Relaxed point defects in Ge3Te2Se (P3m1)

Each is one defect in a periodic cell, named by the atoms that it adds and removes. Nearby atoms may have rearranged, and its site needn't be the most stable one. Unless it was free, the lattice is the bulk crystal's, which may come from another functional.

One Se vacancy (Ge27Se8Te18, charge +2), loosely relaxed in r2SCAN+rVV10:
53
Lattice="-12.2786 0 0 -6.1393 -10.6336 0 -6.1393 3.5445 10.5965" pbc="T T T"
Ge -18.353 -10.576 0.011
Ge -14.406 -10.575 0.025
Ge -10.233 -10.609 0.031
Ge -16.379 -7.118 0.004
Ge -6.169 -3.556 0.034
Ge -14.306 -3.543 0.021
Se -10.222 -5.859 2.029
Se -12.184 -9.399 2.084
Se -8.247 -9.423 2.101
Se -14.262 -5.876 2.102
Se -6.192 -5.883 2.106
Se -12.295 -2.442 2.105
Se -8.172 -2.437 2.11
Se -4.091 -2.38 2.096
Ge -18.647 -8.167 3.309
Ge -14.089 -8.158 3.295
Ge -10.226 -8.245 3.252
Ge -16.377 -4.792 3.286
Ge -12.246 -4.77 3.285
Ge -8.207 -4.768 3.285
Ge -14.355 -1.248 3.279
Ge -6.115 -1.238 3.266
Ge -10.234 -1.542 3.374
Te -20.366 -7.101 5.426
Te -12.375 -7.117 5.429
Te -10.223 -3.508 5.439
Te -12.239 0.007 5.43
Te -8.206 0.007 5.448
Te -16.372 -7.044 5.473
Te -18.403 -3.503 5.463
Te -14.331 -3.511 5.467
Te -16.363 0.015 5.456
Ge -10.24 -6.004 6.892
Ge -18.374 -5.874 6.921
Ge -14.377 -5.89 6.928
Ge -16.366 -2.362 6.911
Ge -12.292 -2.362 6.918
Ge -8.167 -2.37 6.927
Ge -14.298 1.113 6.887
Ge -6.155 1.108 6.907
Ge -10.23 1.155 6.883
Te -12.25 -4.682 9.047
Te -20.504 -4.683 9.056
Te -16.375 -4.713 9.128
Te -18.435 -1.162 9.119
Te -14.313 -1.16 9.112
Te -10.244 -1.171 9.149
Te -16.369 2.382 9.079
Te -12.346 2.414 9.221
Te -8.117 2.423 9.19
Ge -14.318 -3.549 10.545
Ge -18.439 -3.558 10.55
Ge -16.376 -0.037 10.575

One Se vacancy (Ge27Se8Te18, charge -2), relaxed in r2SCAN+rVV10:
53
Lattice="-12.2786 0 0 -6.1393 -10.6336 0 -6.1393 3.5445 10.5965" pbc="T T T"
Ge -12.27 -7.163 0.078
Ge -8.212 -7.151 0.077
Ge -14.254 -3.558 0.145
Ge -10.243 -3.596 0.105
Ge -6.204 -3.552 0.129
Ge -4.102 -0.1 0.064
Ge -12.113 0.016 0.142
Ge -8.36 0.012 0.151
Ge -16.377 -9.031 1.689
Se -12.36 -2.454 2.01
Se -8.105 -2.45 2.04
Se -12.278 -9.485 2.137
Se -8.179 -9.481 2.136
Se -14.305 -5.901 2.099
Se -10.213 -5.924 2.103
Se -6.153 -5.907 2.084
Se -4.086 -2.448 2.055
Ge -18.332 -8.326 3.194
Ge -14.423 -8.345 3.209
Ge -10.229 -8.366 3.297
Ge -16.37 -4.807 3.269
Ge -12.301 -4.71 3.25
Ge -8.148 -4.714 3.252
Ge -14.307 -1.322 3.263
Ge -6.171 -1.314 3.266
Te -12.213 -0.055 5.448
Te -8.241 -0.039 5.447
Te -20.45 -7.154 5.499
Te -16.371 -7.169 5.477
Te -12.281 -7.154 5.512
Te -18.416 -3.572 5.5
Te -14.308 -3.573 5.499
Te -10.229 -3.574 5.502
Te -16.364 -0.023 5.519
Ge -18.416 -6.006 6.912
Ge -14.33 -6.007 6.909
Ge -16.366 -2.418 6.933
Ge -14.251 1.088 6.938
Ge -10.223 -5.999 6.967
Ge -12.227 -2.428 6.971
Ge -8.233 -2.417 6.96
Ge -10.235 1.076 7.014
Ge -6.214 1.082 6.953
Te -20.439 -4.794 9.114
Te -12.313 -4.792 9.101
Te -16.375 -4.775 9.206
Te -18.402 -1.22 9.212
Te -14.343 -1.214 9.22
Te -10.223 -1.23 9.168
Te -16.372 2.328 9.177
Te -8.161 2.345 9.233
Te -12.297 2.351 9.215
Ge -10.249 -3.739 10.422

One Se vacancy (Ge27Se8Te18, charge +1, atomic moments summing to 0.5 μB), loosely relaxed in r2SCAN+rVV10:
53
Lattice="-12.2786 0 0 -6.1393 -10.6336 0 -6.1393 3.5445 10.5965" pbc="T T T"
Ge -10.237 -10.617 0.028
Ge -16.392 -7.132 0.014
Ge -6.163 -3.55 0.014
Ge -14.317 -3.546 0.014
Ge -12.227 -0.018 0.086
Ge -8.26 0.013 0.085
Se -12.216 -9.408 2.084
Se -8.221 -9.431 2.102
Se -14.265 -5.868 2.11
Se -10.228 -5.884 2.052
Se -6.189 -5.881 2.094
Se -12.287 -2.391 2.073
Se -8.179 -2.411 2.095
Se -4.101 -2.374 2.094
Ge -18.522 -8.193 3.243
Ge -10.214 -1.298 3.247
Ge -10.224 -8.273 3.267
Ge -14.129 -8.133 3.32
Ge -16.385 -4.771 3.281
Ge -8.218 -4.764 3.28
Ge -12.236 -4.733 3.275
Ge -14.345 -1.229 3.269
Ge -6.138 -1.222 3.265
Te -20.371 -7.119 5.383
Te -12.342 -7.104 5.425
Te -10.221 -3.487 5.412
Te -16.375 -7.068 5.46
Te -18.41 -3.52 5.468
Te -14.328 -3.527 5.474
Te -16.373 0.009 5.459
Te -12.254 -0.022 5.462
Te -8.212 -0.006 5.467
Ge -18.4 -5.9 6.893
Ge -14.362 -5.911 6.911
Ge -10.178 -5.908 6.866
Ge -16.368 -2.371 6.903
Ge -12.27 -2.4 6.944
Ge -8.189 -2.381 6.937
Ge -14.312 1.129 6.879
Ge -6.156 1.131 6.909
Ge -10.246 1.151 6.902
Te -20.507 -4.722 9.09
Te -16.38 -4.72 9.125
Te -12.259 -4.728 9.099
Te -18.434 -1.162 9.126
Te -14.318 -1.161 9.115
Te -10.247 -1.191 9.13
Te -16.38 2.361 9.132
Te -12.335 2.406 9.209
Te -8.139 2.405 9.188
Ge -18.438 -3.563 10.558
Ge -14.324 -3.552 10.558
Ge -16.375 -0.028 10.591

One Se vacancy (Ge27Se8Te18, charge -3, atomic moments summing to 0.6 μB), loosely relaxed in r2SCAN+rVV10:
53
Lattice="-12.2786 0 0 -6.1393 -10.6336 0 -6.1393 3.5445 10.5965" pbc="T T T"
Ge -4.102 -0.099 0.047
Ge -16.379 -7.36 0.065
Ge -12.283 -7.164 0.054
Ge -8.195 -7.162 0.064
Ge -14.302 -3.557 0.082
Ge -10.241 -3.594 0.103
Ge -6.155 -3.559 0.067
Ge -12.093 0.002 0.175
Ge -8.377 0.012 0.177
Ge -16.377 -9.277 1.796
Se -12.375 -2.447 1.988
Se -8.101 -2.441 2.027
Se -4.09 -2.427 2.04
Se -12.281 -9.473 2.132
Se -8.171 -9.462 2.131
Se -14.327 -5.917 2.084
Se -10.213 -5.895 2.099
Se -6.129 -5.924 2.085
Ge -18.309 -8.396 3.223
Ge -14.44 -8.413 3.23
Ge -12.326 -4.718 3.22
Ge -8.13 -4.716 3.228
Ge -14.313 -1.328 3.25
Ge -10.229 -8.349 3.289
Ge -16.369 -4.844 3.282
Ge -6.17 -1.316 3.256
Te -20.457 -7.141 5.495
Te -16.366 -7.132 5.46
Te -12.273 -7.135 5.497
Te -18.428 -3.553 5.49
Te -10.228 -3.561 5.487
Te -14.303 -3.548 5.48
Te -16.367 -0.002 5.51
Te -12.217 -0.02 5.461
Te -8.234 -0.007 5.456
Ge -18.407 -5.997 6.902
Ge -14.333 -5.989 6.892
Ge -16.368 -2.414 6.906
Ge -14.252 1.097 6.942
Ge -10.225 -5.983 6.97
Ge -12.212 -2.421 6.981
Ge -8.251 -2.413 6.966
Ge -6.218 1.097 6.951
Ge -10.231 1.056 7.107
Te -20.452 -4.772 9.132
Te -12.292 -4.773 9.14
Te -10.234 -1.178 9.072
Te -16.372 -4.76 9.19
Te -18.402 -1.206 9.196
Te -14.345 -1.206 9.205
Te -16.367 2.337 9.187
Te -12.3 2.372 9.2
Te -8.16 2.371 9.21

One Te vacancy (Ge27Se9Te17, charge +2), loosely relaxed in r2SCAN+rVV10:
53
Lattice="-12.2786 0 0 -6.1393 -10.6336 0 -6.1393 3.5445 10.5965" pbc="T T T"
Ge -12.283 -7.09 0.019
Ge -10.238 -3.558 0.015
Ge -14.329 -3.55 0.006
Ge -10.117 -10.534 0.125
Ge -14.475 -10.523 0.15
Ge -6.141 -3.849 0.235
Se -8.401 -9.552 1.992
Se -16.179 -9.514 2.009
Se -6.122 -5.778 2.006
Se -12.262 -2.362 2.045
Se -12.274 -9.411 2.13
Se -14.3 -5.865 2.061
Se -10.24 -5.868 2.063
Se -8.116 -2.331 2.08
Se -4.139 -2.346 2.096
Ge -18.449 -8.476 3.051
Ge -12.268 -4.725 3.244
Ge -14.259 -8.211 3.282
Ge -10.31 -8.229 3.287
Ge -16.327 -4.747 3.293
Ge -8.22 -4.734 3.277
Ge -14.336 -1.306 3.266
Ge -10.217 -1.292 3.255
Ge -6.133 -1.201 3.303
Te -20.421 -7.067 5.337
Te -16.4 -7.068 5.348
Te -12.271 0.007 5.346
Te -12.277 -7.075 5.474
Te -18.421 -3.561 5.496
Te -14.335 -3.547 5.461
Te -10.211 -3.542 5.454
Te -16.316 0.037 5.5
Te -8.226 0.021 5.525
Ge -18.414 -5.979 6.885
Ge -14.367 -5.96 6.871
Ge -10.191 -5.95 6.854
Ge -16.34 -2.384 6.937
Ge -12.277 -2.424 6.882
Ge -14.255 1.196 6.883
Ge -10.303 1.193 6.894
Ge -6.14 1.189 6.946
Ge -8.217 -2.395 6.954
Te -12.272 -4.671 9.078
Te -14.313 -1.154 9.14
Te -10.248 -1.153 9.143
Te -20.464 -4.716 9.167
Te -16.37 -4.713 9.166
Te -18.42 -1.153 9.155
Te -16.355 2.406 9.173
Te -8.196 2.416 9.155
Ge -12.286 -7.087 10.546
Ge -14.325 -3.527 10.554
Ge -10.226 -3.53 10.562

One Te vacancy (Ge27Se9Te17, charge -2), loosely relaxed in r2SCAN+rVV10:
53
Lattice="-12.2786 0 0 -6.1393 -10.6336 0 -6.1393 3.5445 10.5965" pbc="T T T"
Ge -12.188 -7.131 0.032
Ge -8.2 -7.099 0.019
Ge -0.039 -0.014 0.026
Ge -16.312 -7.083 0.06
Ge -10.167 -3.53 0.054
Se -16.265 -9.382 2.089
Se -12.168 -9.386 2.077
Se -8.19 -9.388 2.107
Se -14.24 -5.865 2.14
Se -6.071 -5.877 2.106
Se -10.172 -5.822 2.122
Se -12.234 -2.281 2.135
Se -8.118 -2.332 2.111
Se -4.023 -2.307 2.116
Ge -18.374 -8.267 3.263
Ge -14.2 -8.314 3.295
Ge -10.212 -8.328 3.35
Ge -16.318 -4.699 3.33
Ge -12.237 -4.71 3.299
Ge -8.118 -4.733 3.281
Ge -10.153 -1.167 3.259
Ge -14.362 -1.148 3.338
Ge -6.048 -1.274 3.38
Te -20.425 -7.045 5.439
Te -12.201 -0.014 5.448
Te -16.328 -7.06 5.515
Te -18.334 -3.513 5.496
Te -14.297 -3.502 5.509
Te -10.141 -3.494 5.51
Te -16.374 0.066 5.541
Te -12.243 -7.02 5.552
Te -8.154 0.09 5.573
Ge -14.216 1.174 6.743
Ge -12.223 -2.405 6.942
Ge -8.091 -2.336 6.937
Ge -14.334 -5.898 6.985
Ge -10.178 -5.916 6.954
Ge -18.383 -6.205 7.133
Ge -16.368 -2.5 7.087
Ge -6.219 1.244 7.094
Ge -10.374 1.252 7.094
Ge -12.675 2.167 8.6
Te -16.341 -4.737 9.126
Te -10.173 -1.132 9.135
Te -20.394 -4.669 9.157
Te -12.232 -4.669 9.2
Te -18.347 -1.128 9.182
Te -14.243 -1.112 9.186
Te -16.33 2.445 9.205
Te -8.235 2.432 9.175
Ge -12.227 0.31 10.315
Ge -14.077 3.442 10.384
Ge -8.147 0.076 10.566

One Te vacancy (Ge27Se9Te17, charge -3, atomic moments summing to 0.6 μB), loosely relaxed in r2SCAN+rVV10:
53
Lattice="-12.2786 0 0 -6.1393 -10.6336 0 -6.1393 3.5445 10.5965" pbc="T T T"
Ge -12.191 -7.141 0.023
Ge -8.2 -7.108 0.005
Ge -10.175 -3.54 0.033
Ge -0.024 -0.027 0.011
Ge -16.325 -7.086 0.061
Se -16.292 -9.375 2.094
Se -12.192 -9.368 2.065
Se -8.183 -9.389 2.096
Se -14.258 -5.873 2.125
Se -6.089 -5.902 2.104
Se -10.181 -5.817 2.095
Se -12.237 -2.299 2.109
Se -8.139 -2.336 2.095
Se -4.055 -2.334 2.098
Ge -18.396 -8.287 3.281
Ge -14.202 -8.316 3.286
Ge -16.342 -4.711 3.314
Ge -12.231 -4.704 3.264
Ge -8.127 -4.725 3.269
Ge -14.382 -1.171 3.327
Ge -10.142 -1.175 3.261
Ge -10.204 -8.349 3.355
Ge -6.037 -1.267 3.444
Te -16.334 -7.07 5.536
Te -20.401 -7.043 5.51
Te -12.247 -7.034 5.536
Te -18.352 -3.507 5.469
Te -14.301 -3.5 5.471
Te -10.166 -3.497 5.483
Te -12.233 0.014 5.501
Te -16.37 0.058 5.455
Te -8.183 0.075 5.54
Ge -10.17 -5.925 6.947
Ge -12.24 -2.391 6.921
Ge -8.104 -2.332 6.904
Ge -14.327 -5.906 6.971
Ge -16.362 -2.438 7.02
Ge -14.181 1.22 6.985
Ge -6.182 1.197 7.036
Ge -18.326 -6.201 7.216
Ge -10.386 1.255 7.158
Ge -12.479 2.272 8.736
Te -16.349 -4.714 9.091
Te -10.184 -1.124 9.133
Te -20.409 -4.675 9.163
Te -12.243 -4.678 9.198
Te -18.361 -1.141 9.163
Te -14.254 -1.121 9.169
Te -16.323 2.426 9.172
Te -8.226 2.438 9.164
Ge -12.209 0.317 10.355
Ge -14.069 3.445 10.41
Ge -8.139 0.083 10.548

One Ge vacancy (Ge26Se9Te18, charge -2), loosely relaxed in r2SCAN+rVV10:
53
Lattice="-12.2786 0 0 -6.1393 -10.6336 0 -6.1393 3.5445 10.5965" pbc="T T T"
Ge -4.095 -7.04 0.017
Ge -6.118 -3.538 0.04
Ge -2.081 -3.53 0.045
Ge -8.16 -0.015 0.003
Ge -0.026 -0.014 0.012
Ge -4.094 -0.048 0.059
Se -16.359 -9.448 2.099
Se -12.279 -9.408 2.106
Se -8.171 -9.416 2.098
Se -14.344 -5.896 2.063
Se -10.226 -5.885 2.079
Se -6.101 -5.891 2.072
Se -12.287 -2.368 2.083
Se -8.176 -2.361 2.101
Se -4.092 -2.323 2.078
Ge -12.291 -4.765 3.246
Ge -18.372 -8.313 3.288
Ge -14.365 -8.304 3.29
Ge -10.231 -8.301 3.262
Ge -8.167 -4.759 3.251
Ge -14.307 -1.176 3.342
Ge -10.248 -1.23 3.309
Ge -6.173 -1.165 3.349
Ge -16.365 -4.804 3.353
Te -16.373 -7.125 5.43
Te -18.421 -3.533 5.433
Te -14.322 -3.532 5.43
Te -10.222 -3.521 5.435
Te -16.369 -0.008 5.422
Te -20.45 -7.085 5.46
Te -12.287 -7.088 5.464
Te -12.192 0.043 5.454
Te -8.263 0.041 5.471
Ge -18.362 -5.963 6.848
Ge -12.268 -2.301 6.828
Ge -8.186 -2.303 6.84
Ge -14.38 -5.963 6.852
Ge -10.231 -5.938 6.896
Ge -16.373 -2.401 6.873
Ge -14.258 1.095 6.851
Ge -6.206 1.097 6.858
Te -20.466 -4.699 9.142
Te -16.372 -4.712 9.136
Te -12.279 -4.701 9.142
Te -18.43 -1.142 9.135
Te -14.311 -1.145 9.123
Te -10.234 -1.116 9.127
Te -16.366 2.407 9.127
Te -12.249 2.379 9.125
Te -8.202 2.39 9.139
Ge -14.329 -3.55 10.576
Ge -18.421 -3.55 10.577
Ge -16.368 0.013 10.574

One interstitial Se atom (Ge27Se10Te18, charge -2), loosely relaxed in r2SCAN+rVV10:
55
Lattice="-12.2786 0 0 -6.1393 -10.6336 0 -6.1393 3.5445 10.5965" pbc="T T T"
Ge -4.17 -0.057 0.007
Ge -8.124 -0.025 0.034
Ge -12.275 -7.098 0.113
Ge -8.224 -7.069 0.132
Ge -16.349 -7.032 0.118
Ge -6.156 -3.621 0.102
Ge -14.339 -3.542 0.121
Ge -10.245 -3.538 0.141
Se -12.28 -0.375 1.249
Se -6.129 -5.711 2.019
Se -12.258 -9.393 2.129
Se -15.849 -9.263 2.107
Se -8.716 -9.265 2.062
Se -8.149 -2.319 2.094
Se -4.107 -2.338 2.082
Se -14.272 -5.914 2.214
Se -10.241 -5.875 2.177
Se -12.273 -3.028 2.508
Ge -18.47 -8.86 2.721
Ge -14.079 -1.244 3.031
Ge -10.437 -1.164 3.027
Ge -16.407 -4.695 3.269
Ge -8.14 -4.669 3.265
Ge -6.123 -1.2 3.296
Ge -10.391 -8.184 3.426
Ge -14.159 -8.227 3.467
Ge -12.264 -5.164 3.659
Te -12.292 0.119 5.148
Te -20.421 -7.027 5.483
Te -16.393 -7.036 5.498
Te -18.411 -3.523 5.533
Te -14.324 -3.476 5.541
Te -10.217 -3.478 5.537
Te -16.396 0.026 5.505
Te -8.182 0.005 5.491
Te -12.264 -7.033 6.156
Ge -14.287 1.192 6.841
Ge -10.303 1.164 6.84
Ge -12.274 -2.217 6.927
Ge -18.423 -5.984 7.025
Ge -8.177 -2.363 6.968
Ge -16.371 -2.342 6.973
Ge -14.515 -5.801 7.087
Ge -10.038 -5.786 7.096
Ge -6.177 0.955 7.097
Te -12.256 -4.179 9
Te -8.457 2.176 9.028
Te -12.288 2.354 9.046
Te -16.131 2.24 9.06
Te -20.44 -4.671 9.233
Te -16.375 -4.688 9.222
Te -14.405 -1.145 9.245
Te -10.189 -1.138 9.234
Ge -12.32 -6.953 9.3
Te -18.416 -1.157 9.272

One interstitial Se atom (Ge27Se10Te18, charge -1, atomic moments summing to 0.7 μB), relaxed in r2SCAN+rVV10:
55
Lattice="-12.2786 0 0 -6.1393 -10.6336 0 -6.1393 3.5445 10.5965" pbc="T T T"
Ge -8.118 -0.011 0.039
Ge -4.179 -0.032 0.012
Ge -12.282 -7.101 0.113
Ge -16.331 -7.033 0.145
Ge -14.345 -3.57 0.124
Ge -10.246 -3.566 0.15
Ge -6.153 -3.608 0.094
Ge -8.247 -7.063 0.157
Se -12.278 -0.333 1.245
Se -6.129 -5.74 2.039
Se -15.858 -9.241 2.11
Se -8.704 -9.249 2.068
Se -8.145 -2.318 2.093
Se -4.11 -2.332 2.075
Se -12.263 -9.379 2.159
Se -14.281 -5.894 2.195
Se -10.228 -5.86 2.16
Se -12.272 -3.006 2.481
Ge -18.456 -8.819 2.753
Ge -14.109 -1.217 3.004
Ge -10.417 -1.166 3.017
Ge -16.41 -4.687 3.27
Ge -8.129 -4.67 3.269
Ge -6.124 -1.187 3.3
Ge -10.383 -8.153 3.421
Ge -14.166 -8.183 3.459
Ge -12.26 -5.141 3.627
Te -12.288 0.097 5.203
Te -20.444 -7.03 5.51
Te -16.388 -7.034 5.515
Te -18.409 -3.506 5.531
Te -14.326 -3.51 5.533
Te -10.215 -3.513 5.536
Te -16.379 0.02 5.5
Te -8.19 0.005 5.488
Te -12.265 -7.057 6.11
Ge -10.301 1.168 6.85
Ge -12.278 -2.277 6.895
Ge -14.285 1.187 6.857
Ge -18.427 -5.934 7.008
Ge -8.188 -2.356 6.963
Ge -16.359 -2.343 6.968
Ge -14.506 -5.811 7.093
Ge -10.05 -5.8 7.103
Ge -6.168 0.94 7.081
Te -8.455 2.2 9.029
Te -12.27 -4.278 9.081
Te -16.126 2.244 9.06
Te -12.286 2.342 9.057
Ge -12.305 -7.018 9.246
Te -20.448 -4.667 9.228
Te -16.382 -4.677 9.214
Te -14.385 -1.155 9.238
Te -10.205 -1.147 9.217
Te -18.416 -1.167 9.267

One interstitial Te atom (Ge27Se9Te19, charge -2), loosely relaxed in r2SCAN+rVV10:
55
Lattice="-12.2786 0 0 -6.1393 -10.6336 0 -6.1393 3.5445 10.5965" pbc="T T T"
Ge -5.986 -3.558 0
Ge -6.295 -10.568 0.133
Ge -14.179 -10.548 0.1
Ge -12.255 -7.075 0.09
Ge -8.203 -7.082 0.09
Ge -10.208 -3.539 0.079
Ge -4.105 -0.02 0.113
Se -16.347 -8.745 1.353
Se -14.394 -5.823 1.995
Se -6.076 -5.825 1.982
Se -12.784 -2.456 2.014
Se -7.695 -2.457 1.996
Se -4.1 -2.378 1.972
Se -12.22 -9.424 2.147
Se -8.216 -9.427 2.154
Se -10.218 -5.874 2.176
Ge -10.249 -2.448 2.607
Ge -18.173 -8.466 3.114
Ge -14.548 -8.484 3.131
Ge -10.228 -8.252 3.333
Ge -16.385 -4.806 3.286
Ge -12.508 -4.796 3.265
Ge -7.974 -4.793 3.251
Ge -14.538 -1.207 3.361
Ge -5.977 -1.209 3.351
Te -10.254 0.022 3.706
Te -16.35 -7.044 5.37
Te -18.379 -3.518 5.529
Te -14.361 -3.517 5.535
Te -10.236 -3.311 5.495
Te -20.478 -7.028 5.57
Te -12.237 -7.031 5.583
Te -12.829 0.031 5.734
Te -16.364 0.114 5.775
Te -7.659 0.063 5.757
Ge -10.261 0.828 6.466
Ge -18.374 -5.944 6.912
Ge -14.342 -5.943 6.918
Ge -10.224 -5.743 6.91
Ge -16.386 -2.392 7.024
Ge -12.376 -2.303 7.046
Ge -8.111 -2.304 7.027
Ge -14.498 1.319 7.293
Ge -5.976 1.288 7.323
Te -10.221 -0.873 8.705
Te -12.336 -4.668 9.133
Te -20.387 -4.648 9.117
Te -16.367 -4.678 9.235
Te -14.298 -1.112 9.239
Te -12.219 2.425 9.157
Te -8.228 2.436 9.174
Te -18.411 -1.087 9.255
Te -16.364 2.498 9.469
Ge -10.226 -3.316 10.352
Ge -8.336 -0.008 10.593

One interstitial Te atom (Ge27Se9Te19, charge -1, atomic moments summing to 0.6 μB), loosely relaxed in r2SCAN+rVV10:
55
Lattice="-12.2786 0 0 -6.1393 -10.6336 0 -6.1393 3.5445 10.5965" pbc="T T T"
Ge -6.041 -3.564 0.036
Ge -2.128 -3.558 0.047
Ge -10.203 -3.54 0.024
Ge -12.26 -7.082 0.085
Ge -8.208 -7.093 0.083
Ge -8.098 0.026 0.103
Ge -4.102 0.013 0.106
Ge -0.096 0.018 0.119
Se -16.356 -8.707 1.347
Se -14.397 -5.8 2.018
Se -6.065 -5.815 1.995
Se -12.779 -2.452 1.998
Se -7.703 -2.468 1.962
Se -12.263 -9.4 2.128
Se -8.186 -9.404 2.133
Se -10.215 -5.904 2.131
Se -4.095 -2.288 2.101
Ge -10.241 -2.545 2.597
Ge -18.204 -8.41 3.093
Ge -14.525 -8.414 3.105
Ge -8.003 -4.812 3.245
Ge -10.228 -8.254 3.308
Ge -16.389 -4.755 3.317
Ge -12.481 -4.788 3.264
Ge -14.463 -1.163 3.392
Ge -6.057 -1.172 3.365
Te -10.245 -0.056 3.391
Te -16.367 -7.054 5.376
Te -20.465 -7.052 5.515
Te -12.259 -7.053 5.531
Te -18.403 -3.484 5.529
Te -14.328 -3.483 5.535
Te -10.229 -3.355 5.567
Te -16.373 0.094 5.704
Te -12.484 0.084 5.797
Te -7.972 0.097 5.809
Ge -18.4 -5.926 6.882
Ge -14.338 -5.933 6.885
Ge -10.227 -5.814 6.908
Ge -16.382 -2.378 7.001
Ge -10.248 1.152 7.02
Ge -12.328 -2.332 7.095
Ge -8.151 -2.326 7.089
Ge -14.436 1.275 7.201
Ge -6.045 1.261 7.229
Te -10.209 -0.981 8.843
Te -20.385 -4.695 9.096
Te -12.347 -4.712 9.101
Te -16.372 -4.67 9.221
Te -18.415 -1.098 9.235
Te -14.285 -1.121 9.218
Te -12.237 2.424 9.197
Te -8.214 2.432 9.205
Te -16.367 2.461 9.354
Ge -10.238 -3.405 10.26

One interstitial Ge atom (Ge28Se9Te18, charge +4), loosely relaxed in r2SCAN+rVV10:
55
Lattice="-12.2786 0 0 -6.1393 -10.6336 0 -6.1393 3.5445 10.5965" pbc="T T T"
Ge -14.29 -10.565 0.011
Ge -12.263 -7.08 0.009
Ge -10.247 -3.554 0.021
Ge -14.286 -3.534 0.021
Ge -10.278 -10.592 0.068
Ge -8.253 -7.115 0.094
Se -15.958 -8.972 1.769
Se -6.148 -5.835 2.027
Se -12.227 -9.429 2.074
Se -8.384 -9.306 2.125
Se -14.25 -5.879 2.141
Se -10.255 -5.87 2.112
Se -8.108 -2.442 2.111
Se -4.108 -2.417 2.124
Se -12.347 -2.583 2.227
Ge -11.764 0.261 2.249
Ge -14.157 -8.21 3.342
Ge -10.361 -8.198 3.295
Ge -18.733 -8.055 3.269
Ge -16.363 -4.823 3.33
Ge -8.166 -4.789 3.316
Ge -10.163 -1.643 3.337
Ge -6.112 -1.231 3.316
Ge -12.277 -4.9 3.423
Ge -14.466 -1.39 3.359
Te -20.431 -7.104 5.523
Te -16.356 -7.086 5.481
Te -18.396 -3.539 5.507
Te -14.32 -3.49 5.47
Te -10.233 -3.526 5.506
Te -16.37 0.008 5.496
Te -12.301 0.017 5.539
Te -8.21 -0.004 5.463
Te -12.245 -7.075 5.567
Ge -10.206 -5.962 6.95
Ge -14.378 -5.89 6.91
Ge -12.288 -2.353 6.935
Ge -8.164 -2.398 6.942
Ge -10.255 1.087 6.949
Ge -18.389 -5.926 6.964
Ge -16.388 -2.371 6.955
Ge -14.341 1.092 6.969
Ge -6.173 1.059 6.954
Te -20.41 -4.661 9.105
Te -18.398 -1.154 9.135
Te -10.176 -1.041 9.101
Te -16.319 2.409 9.121
Te -12.215 2.417 9.145
Te -16.354 -4.698 9.157
Te -12.271 -4.668 9.241
Te -14.335 -1.157 9.186
Te -8.188 2.415 9.196
Ge -12.232 -7.105 10.341
Ge -22.439 -3.514 10.558
Ge -12.276 0.004 10.593

One interstitial Ge atom (Ge28Se9Te18, charge +2), loosely relaxed in r2SCAN+rVV10:
55
Lattice="-12.2786 0 0 -6.1393 -10.6336 0 -6.1393 3.5445 10.5965" pbc="T T T"
Ge -12.284 -7.089 0.023
Ge -14.243 -3.477 0.047
Ge -10.292 -3.487 0.026
Ge -8.244 0.002 0.019
Ge -4.036 0.001 0.029
Ge -8.21 -7.26 0.157
Ge -16.357 -7.237 0.15
Ge -6.13 -3.749 0.461
Se -16.319 -9.453 2.036
Se -8.225 -9.45 2.03
Se -12.272 -2.387 2.042
Se -12.269 -9.395 2.05
Se -14.32 -5.896 2.093
Se -10.227 -5.891 2.089
Se -6.132 -5.73 2.082
Se -8.178 -2.32 2.067
Se -4.104 -2.324 2.068
Ge -18.419 -8.404 3.172
Ge -14.308 -1.271 3.216
Ge -10.243 -1.251 3.218
Ge -6.139 -1.168 3.234
Ge -14.294 -8.295 3.265
Ge -10.259 -8.285 3.264
Ge -12.277 -4.791 3.274
Ge -16.324 -4.725 3.278
Ge -8.233 -4.71 3.271
Te -12.296 0.143 5.012
Te -20.443 -7.01 5.394
Te -16.386 -7.002 5.388
Te -16.388 0.009 5.426
Te -8.178 0.015 5.438
Te -12.271 -7.065 5.465
Te -18.419 -3.483 5.518
Te -14.338 -3.513 5.46
Te -10.212 -3.513 5.47
Ge -14.314 1.194 6.635
Ge -10.263 1.205 6.638
Ge -14.333 -5.942 6.899
Ge -10.217 -5.942 6.899
Ge -12.28 -2.574 6.913
Ge -6.14 1.162 6.903
Ge -18.417 -5.949 6.965
Ge -16.374 -2.366 6.965
Ge -8.182 -2.363 6.975
Ge -12.287 -0.01 8.016
Te -12.28 -4.648 9.129
Te -18.416 -1.141 9.143
Te -16.347 2.373 9.059
Te -8.206 2.374 9.067
Te -20.473 -4.687 9.176
Te -16.367 -4.69 9.174
Te -12.273 2.518 9.212
Te -14.352 -1.252 9.415
Te -10.194 -1.227 9.429
Ge -6.136 3.496 10.485
